Relaxed surfaces of Zn2Fe3RhO8 (Cm)

Miller indices refer to the conventional cell with roughly a = 10.3 Å, b = 6.0 Å, c = 6.0 Å, beta = 125.3°. A slab's termination, or an adsorbate's site, needn't be the most stable one. Unless it was free, the lattice is the bulk crystal's, which may come from another functional.

A (010) slab with O2H added as an adsorbate (9 Fe, 1 H, 26 O, 3 Rh and 6 Zn atoms, net moment 12 μB), relaxed in r2SCAN+U with the first 11 atoms held:
45
Lattice="5.9915 0 0 0.0265 8.4125 0 0 0 23.38" pbc="T T F"
O 1.58 4.515 6.017
O 1.488 8.222 5.998
Fe 1.499 6.443 6.144
Fe 1.441 1.074 7.355
Zn 0.172 4.079 7.425
O 2.963 2.186 7.532
O 5.928 2.171 7.503
Rh 2.955 4.201 7.459
O 0.102 6.164 7.487
O 2.918 6.254 7.488
Zn 4.546 7.142 7.85
Fe 4.477 2.124 8.787
O 4.512 4.146 8.84
O 1.637 4.328 8.905
O 4.483 0.151 9.04
Fe 1.503 6.335 9.01
O 1.481 8.332 8.97
Zn 2.957 0.127 10.425
Rh 5.978 0.051 10.418
Fe 4.446 5.18 10.426
O 0.045 6.344 10.41
O 2.935 6.335 10.42
O 3.27 2.148 10.487
O 5.862 2.056 10.461
Zn 1.571 3.107 10.54
O 4.525 0.243 11.811
O 1.514 8.347 11.807
Fe 4.543 2.155 11.943
Fe 1.485 6.289 11.904
O 4.498 4.067 11.956
O 1.492 4.351 12.011
Zn 4.569 7.282 13.109
O 5.924 2.117 13.199
O 3.125 2.238 13.223
O 2.962 6.324 13.329
Fe 1.539 1.099 13.383
Rh 3.047 4.28 13.389
O 0.155 6.351 13.377
Zn 0.175 4.07 13.652
O 4.501 4.311 14.729
Fe 1.564 6.529 14.721
O 1.662 4.638 14.828
O 1.667 8.336 14.785
H 4.361 2.469 15.144
O 4.365 3.259 15.71

A (010) slab with O2H added as an adsorbate (9 Fe, 1 H, 26 O, 3 Rh and 6 Zn atoms, net moment 14 μB), relaxed in r2SCAN+U with the first 11 atoms held:
45
Lattice="5.9915 0 0 0.0265 8.4125 0 0 0 23.38" pbc="T T F"
O 1.58 4.515 6.017
O 1.488 8.222 5.998
Fe 1.499 6.443 6.144
Fe 1.441 1.074 7.355
Zn 0.172 4.079 7.425
O 2.963 2.186 7.532
O 5.928 2.171 7.503
Rh 2.955 4.201 7.459
O 0.102 6.164 7.487
O 2.918 6.254 7.488
Zn 4.546 7.142 7.85
Fe 4.478 2.12 8.817
O 4.508 4.147 8.854
O 1.635 4.349 8.9
Fe 1.494 6.345 8.996
O 1.499 8.326 8.978
O 4.519 0.133 9.057
Rh 0.01 0.023 10.434
Zn 2.956 0.146 10.438
O 5.906 2.035 10.423
Fe 4.425 5.181 10.436
O 0.049 6.307 10.441
O 2.92 6.334 10.436
O 3.228 2.124 10.453
Zn 1.572 3.081 10.487
O 4.522 0.132 11.815
Fe 1.493 6.304 11.882
O 1.513 8.314 11.882
Fe 4.549 2.122 12.019
O 4.503 4.147 12.014
O 1.605 4.34 12.039
Zn 4.584 7.162 13.046
O 5.995 2.133 13.319
O 3.055 2.204 13.415
O 0.147 6.212 13.417
O 2.951 6.271 13.382
Fe 1.506 1.066 13.486
Rh 3.028 4.24 13.46
Zn 0.162 4.061 13.587
Fe 1.538 6.483 14.742
O 4.399 4.206 14.813
O 1.653 4.547 14.856
O 1.603 8.261 14.879
H 3.81 2.456 15.106
O 4.296 3.102 15.679

A (010) slab (9 Fe, 24 O, 3 Rh and 6 Zn atoms, net moment 15 μB), relaxed in r2SCAN+U with the first 11 atoms held:
42
Lattice="5.9915 0 0 0.0265 8.4125 0 0 0 23.38" pbc="T T F"
O 1.58 4.515 6.017
O 1.488 8.222 5.998
Fe 1.499 6.443 6.144
Fe 1.441 1.074 7.355
Zn 0.172 4.079 7.425
O 2.963 2.186 7.532
O 5.928 2.171 7.503
Rh 2.955 4.201 7.459
O 0.102 6.164 7.487
O 2.918 6.254 7.488
Zn 4.546 7.142 7.85
Fe 4.481 2.118 8.821
O 4.507 4.147 8.856
O 1.634 4.351 8.898
Fe 1.491 6.348 8.997
O 1.493 8.329 8.983
O 4.516 0.132 9.057
Rh 0 0.021 10.44
Zn 2.951 0.148 10.439
O 5.89 2.029 10.44
O 3.225 2.122 10.44
Zn 1.561 3.044 10.439
Fe 4.417 5.175 10.44
O 0.047 6.298 10.44
O 2.92 6.348 10.44
O 4.515 0.131 11.822
Fe 1.491 6.348 11.883
O 1.494 8.329 11.897
O 4.508 4.146 12.025
O 1.634 4.351 11.981
Fe 4.481 2.116 12.058
Zn 4.543 7.143 13.032
O 2.964 2.184 13.348
O 5.928 2.168 13.376
Zn 0.168 4.08 13.447
Rh 2.954 4.199 13.421
O 0.102 6.169 13.392
O 2.916 6.252 13.393
Fe 1.441 1.073 13.525
Fe 1.496 6.443 14.736
O 1.575 4.515 14.861
O 1.488 8.222 14.883
